Relaxed structures from a DFT study of gaseous GaF3(OMe2); name: (dimethyl ether)trifluorogallium

They can include metastable forms and fragments. An ion may have rearranged or come apart. Learned potentials proposed many of the starting structures.

The neutral form of GaF3(OMe2) (2 C, 3 F, 1 Ga, 6 H and 1 O atoms, singlet), relaxed in ωB97X-D3(BJ):
13
pbc="F F F"
Ga -1.119 -1.086 -0.867
F 0.247 -2.193 -0.986
F -1.555 -0.249 -2.347
F -2.36 -1.511 0.298
C 0.18 0.046 1.469
O -0.206 0.388 0.124
C 0.826 1.056 -0.628
H 0.435 0.969 2.01
H 1.039 -0.643 1.448
H -0.688 -0.441 1.931
H 0.405 1.269 -1.618
H 1.706 0.401 -0.719
H 1.089 1.992 -0.114

The cation of GaF3(OMe2) (2 C, 3 F, 1 Ga, 6 H and 1 O atoms, charge +1, doublet), relaxed in ωB97X-D3(BJ):
13
pbc="F F F"
Ga 2.204 -1.767 0.589
F 2.202 -0.026 0.719
F 3.524 -2.81 0.876
F 0.595 -2.232 0.094
C -1.672 -0.179 -0.55
O -0.73 0.795 -0.923
C -0.267 1.741 0.007
H -1.051 -1.091 -0.348
H -2.248 0.115 0.338
H -2.276 -0.4 -1.446
H -0.964 1.879 0.845
H 0.711 1.318 0.359
H -0.028 2.657 -0.558

The anion of GaF3(OMe2) (2 C, 3 F, 1 Ga, 6 H and 1 O atoms, charge -1, doublet), relaxed in ωB97X-D3(BJ):
13
pbc="F F F"
Ga -0.088 -2.556 1.003
F 1.286 -1.466 1.52
F 0.202 -2.93 -0.76
F -1.598 -1.524 1.063
C -0.153 1.572 0.657
O 0.069 1.68 -0.738
C 0.202 0.399 -1.334
H 0.68 1.045 1.159
H -1.076 1.005 0.877
H -0.24 2.596 1.055
H 0.37 0.554 -2.411
H -0.705 -0.213 -1.187
H 1.052 -0.161 -0.906

The neutral form of GaF2(OMe2) (2 C, 2 F, 1 Ga, 6 H and 1 O atoms, doublet), relaxed in ωB97X-D3(BJ):
12
pbc="F F F"
Ga -1.461 -0.93 1.244
F -2.658 -0.653 -0.055
F -1.244 0.479 2.325
C -0.025 -0.223 -1.354
O 0.193 -0.453 0.045
C 1.183 0.417 0.609
H -0.813 -0.901 -1.673
H 0.904 -0.422 -1.894
H -0.348 0.808 -1.516
H 2.134 0.251 0.097
H 1.268 0.17 1.665
H 0.867 1.458 0.508

The cation of GaF2(OMe2) (2 C, 2 F, 1 Ga, 6 H and 1 O atoms, charge +1, singlet), relaxed in ωB97X-D3(BJ):
12
pbc="F F F"
Ga -1.487 -0.553 1.091
F -2.713 -1.178 0.088
F -1.128 -0.246 2.727
C -0.041 -0.147 -1.432
O -0.042 -0.019 0.033
C 1.183 0.57 0.595
H -0.991 -0.595 -1.715
H 0.794 -0.789 -1.709
H 0.062 0.852 -1.853
H 2.017 -0.072 0.318
H 1.056 0.604 1.676
H 1.29 1.571 0.181

The anion of GaF2(OMe2) (2 C, 2 F, 1 Ga, 6 H and 1 O atoms, charge -1, singlet), relaxed in ωB97X-D3(BJ):
12
pbc="F F F"
Ga -0.719 -3.167 -0.069
F -1.189 -1.745 -1.208
F 0.37 -2.148 1.081
C -0.777 1.013 0.663
O 0.362 1.618 0.072
C 1.14 0.651 -0.614
H -0.482 0.233 1.375
H -1.331 1.804 1.175
H -1.407 0.535 -0.095
H 2.004 1.175 -1.033
H 1.468 -0.144 0.065
H 0.56 0.175 -1.413
